Relaxed surfaces of Ba2Sn (P63/mmc)

Miller indices refer to the conventional cell with roughly a = 6.0 Å, c = 8.2 Å. A slab's termination, or an adsorbate's site, needn't be the most stable one. Unless it was free, the lattice is the bulk crystal's, which may come from another functional.

A (0001) slab (16 Ba and 8 Sn atoms), relaxed in r2SCAN with the first 10 atoms held:
24
Lattice="5.989 0 0 0 10.3733 0 0 0 31.9984" pbc="T T F"
Ba 2.995 1.729 13.974
Sn 0 3.458 13.974
Ba 0 6.916 13.974
Sn 2.995 8.644 13.974
Ba 0 0 15.999
Ba 2.995 5.187 15.999
Sn 2.995 1.729 18.024
Ba 0 3.458 18.024
Sn 0 6.916 18.024
Ba 2.995 8.644 18.024
Ba 0 9.763 7.973
Ba 0 3.699 8.886
Sn 2.995 1.527 9.545
Sn 0 6.916 10.044
Ba 2.995 8.489 10.519
Ba 2.995 4.836 11.531
Ba 0 0.473 11.784
Ba 2.995 4.714 20.214
Ba 0 0.351 20.467
Ba 0 7.071 21.479
Sn 2.995 8.644 21.954
Sn 0 3.66 22.453
Ba 2.995 1.487 23.112
Ba 2.995 5.797 24.025

A (0001) slab (8 Ba and 4 Sn atoms), relaxed in r2SCAN with the first 6 atoms held:
12
Lattice="5.989 0 0 -2.9945 5.1866 0 0 0 29.9736" pbc="T T F"
Sn 2.995 1.729 11.95
Ba 0 3.458 11.95
Ba 0 0 13.974
Ba 2.995 1.729 15.999
Sn 0 3.458 15.999
Ba 0 0 18.024
Ba 2.995 1.729 7.682
Sn 0 3.458 8.383
Ba 0 0 9.718
Ba 0 3.458 19.729
Sn 2.995 1.729 20.39
Ba 0 0 22.242

A (11-22) slab (20 Ba and 10 Sn atoms), relaxed in r2SCAN with the first 8 atoms held:
30
Lattice="10.073 0 0 0 10.3733 0 0 0 27.8387" pbc="T T F"
Ba 9.768 0 12.715
Ba 4.732 5.187 12.715
Sn 6.36 1.729 13.919
Sn 1.323 3.458 13.919
Ba 1.323 6.916 13.919
Ba 6.36 8.644 13.919
Ba 2.951 0 15.123
Ba 7.988 5.187 15.123
Ba 2.759 1.569 7.64
Ba 5.64 6.687 9.127
Ba 0.58 8.477 9.281
Sn 10.056 1.431 9.535
Sn 4.761 3.46 9.534
Ba 6.556 0.257 10.149
Ba 1.39 4.658 10.405
Ba 8.008 3.579 11.338
Sn 3.41 8.348 11.34
Sn 8.341 7.072 11.473
Ba 3.224 1.459 11.786
Ba 9.495 1.459 16.052
Sn 4.378 7.072 16.366
Ba 4.712 3.579 16.501
Sn 9.309 8.348 16.499
Ba 1.257 4.658 17.434
Ba 6.164 0.257 17.689
Sn 2.663 1.431 18.303
Sn 7.959 3.46 18.305
Ba 2.066 8.477 18.558
Ba 7.079 6.687 18.711
Ba 9.96 1.569 20.199

A (11-24) slab (28 Ba and 14 Sn atoms), relaxed in r2SCAN with the first 18 atoms held:
42
Lattice="10.3733 0 0 0 14.4592 0 0 0 25.864" pbc="T T F"
Ba 0 2.268 11.255
Sn 1.729 5.883 11.255
Ba 8.644 5.883 11.255
Ba 0 9.498 11.255
Ba 1.729 13.113 11.255
Sn 8.644 13.113 11.255
Ba 3.458 3.402 12.932
Sn 6.916 3.402 12.932
Ba 5.187 7.017 12.932
Sn 3.458 10.632 12.932
Ba 6.916 10.632 12.932
Ba 5.187 14.247 12.932
Sn 1.729 0.922 14.609
Ba 8.644 0.922 14.609
Ba 0 4.537 14.609
Ba 1.729 8.151 14.609
Sn 8.644 8.151 14.609
Ba 0 11.766 14.609
Ba 9.565 7.203 7.691
Ba 0.809 14.433 7.691
Sn 8.997 3.644 8.236
Sn 1.377 10.873 8.236
Ba 1.945 4.056 8.299
Ba 8.428 11.286 8.299
Ba 5.782 4.684 9.217
Ba 4.592 11.914 9.217
Sn 3.464 1.208 9.665
Ba 6.954 1.237 9.737
Sn 6.909 8.438 9.665
Ba 3.419 8.467 9.737
Ba 6.954 5.568 16.127
Ba 3.419 12.797 16.127
Sn 3.464 5.597 16.199
Sn 6.909 12.826 16.199
Ba 5.782 2.121 16.647
Ba 4.592 9.35 16.647
Ba 1.945 2.749 17.565
Sn 8.997 3.161 17.628
Ba 8.428 9.978 17.565
Sn 1.377 10.391 17.628
Ba 0.809 6.832 18.173
Ba 9.565 14.061 18.173

A (10-11) slab (32 Ba and 16 Sn atoms), relaxed in r2SCAN with the first 26 atoms held:
48
Lattice="10.073 0 0 -3.5608 11.4365 0 0 0 33.2711" pbc="T T F"
Ba 6.512 2.028 12.268
Ba 4.732 7.746 12.268
Ba 3.104 4.103 12.632
Ba 1.323 9.821 12.632
Sn 3.104 0.966 14.088
Sn 1.323 6.685 14.088
Ba -0.305 3.041 14.452
Ba -2.085 8.76 14.452
Sn 6.36 5.116 14.816
Sn 4.579 10.835 14.816
Ba 6.36 1.98 16.272
Ba 4.579 7.698 16.272
Ba 2.951 4.055 16.636
Ba 1.171 9.773 16.636
Ba 1.323 0.412 17
Ba -0.457 6.13 17
Sn -0.457 2.994 18.455
Sn -2.238 8.712 18.455
Ba 6.207 5.069 18.819
Ba 4.427 10.787 18.819
Sn 4.579 1.426 19.183
Sn 2.799 7.144 19.183
Ba 2.799 4.008 20.639
Ba 1.019 9.726 20.639
Ba 1.171 0.365 21.003
Ba -0.61 6.083 21.003
Ba 7.269 2.847 8.426
Ba 5.667 7.734 8.45
Ba 9.945 0.072 8.498
Ba 1.381 6.482 9.72
Sn 4.915 4.772 9.839
Sn 3.365 10.621 9.758
Ba 3.451 0.947 9.858
Sn 0.059 3.089 10.434
Sn -1.785 9.01 10.402
Ba 8.238 5.747 11.815
Ba 0.069 0.046 12.117
Ba 7.614 2.346 21.154
Ba 5.957 8.082 21.456
Sn 4.063 10.739 22.837
Sn 5.907 4.819 22.869
Ba 4.232 1.445 23.413
Sn -0.793 9.056 23.432
Sn 0.758 3.207 23.513
Ba 2.741 7.346 23.551
Ba 7.811 2.32 24.773
Ba -1.545 6.094 24.821
Ba -3.146 10.981 24.845

A (11-23) slab (24 Ba and 12 Sn atoms), relaxed in r2SCAN with the first 15 atoms held:
36
Lattice="10.3733 0 0 5.1866 12.0955 0 0 0 27.3295" pbc="T T F"
Ba 10.373 0.975 11.409
Sn 6.916 9.491 11.91
Ba 13.831 9.491 11.91
Ba 5.187 5.911 12.412
Sn 3.458 2.331 12.913
Ba 6.916 2.331 12.913
Ba 10.373 10.846 13.414
Ba 8.644 7.267 13.915
Sn 12.102 7.267 13.915
Ba 10.373 3.687 14.417
Ba 1.729 0.107 14.918
Sn 8.644 0.107 14.918
Ba 5.187 8.622 15.419
Ba 3.458 5.043 15.921
Sn 6.916 5.043 15.921
Ba 14.774 10.504 8.198
Sn 1.366 1.607 8.324
Ba 8.589 2.716 8.283
Ba 4.48 3.239 8.935
Ba 7.011 7.263 9.213
Sn 3.684 6.879 9.258
Sn 12.191 11.974 10.045
Ba 8.706 11.846 10.125
Ba 10.882 8.005 10.179
Ba 11.973 4.532 10.848
Sn 8.564 4.819 11.09
Ba 4.747 1.641 16.566
Sn 8.558 9.8 16.874
Ba 12.095 10.016 16.945
Ba 10.688 6.685 17.399
Ba 8.511 2.508 17.671
Sn 1.534 2.797 17.757
Sn 3.616 7.693 18.613
Ba 6.01 11.408 18.632
Ba 6.916 7.086 18.701
Ba 3.318 4.621 20.045
